Relaxed crystal structures

LiC5H3O4N2·H2O (P1), relaxed in r2SCAN:
{"group": "P1", "cell": {"a": 4.985, "b": 5.379, "c": 6.715, "alpha": 90.35, "beta": 77.33, "gamma": 81.77}, "sites": [["Li", "1a", 0.0015, 0.002, 0.0018], ["C", "1a", 0.3851, 0.3003, 0.7404], ["C", "1a", 0.6512, 0.209, 0.3898], ["C", "1a", 0.7613, 0.5245, 0.6024], ["C", "1a", 0.8167, 0.3967, 0.4197], ["C", "1a", 0.9231, 0.7269, 0.6518], ["O", "1a", 0.1284, 0.7691, 0.5174], ["O", "1a", 0.1931, 0.2634, 0.8811], ["O", "1a", 0.2952, 0.803, 0.1128], ["O", "1a", 0.6831, 0.083, 0.2283], ["O", "1a", 0.8366, 0.8317, 0.8247], ["N", "1a", 0.4452, 0.1698, 0.5558], ["N", "1a", 0.5513, 0.4762, 0.757], ["H", "1a", 0.2224, 0.7585, 0.2538], ["H", "1a", 0.3238, 0.0322, 0.5435], ["H", "1a", 0.4422, 0.8988, 0.1267], ["H", "1a", 0.5025, 0.5836, 0.8908], ["H", "1a", 0.9821, 0.4331, 0.295]]}

Ca4N2BrF (R-3m), relaxed in r2SCAN:
{"group": "R-3m", "cell": {"a": 3.616, "c": 37.622}, "sites": [["Ca", "6c", 0, 0, 0.1249], ["Ca", "6c", 0, 0, 0.3929], ["N", "6c", 0, 0, 0.2411], ["Br", "3a", 0, 0, 0], ["F", "3b", 0, 0, 0.5]]}

Ca4N2BrF (Pm), relaxed in r2SCAN:
{"group": "Pm", "cell": {"a": 6.269, "b": 3.639, "c": 7.112, "beta": 107.03}, "sites": [["Br", "1a", 0, 0, 0], ["F", "1b", 0.5315, 0.5, 0.1254], ["N", "1a", 0.4984, 0, 0.5136], ["N", "1b", -0.0024, 0.5, 0.5013], ["Ca", "1a", 0.2108, 0, 0.6683], ["Ca", "1a", 0.7458, 0, 0.3031], ["Ca", "1b", 0.7277, 0.5, 0.6769], ["Ca", "1b", 0.2828, 0.5, 0.3203]]}
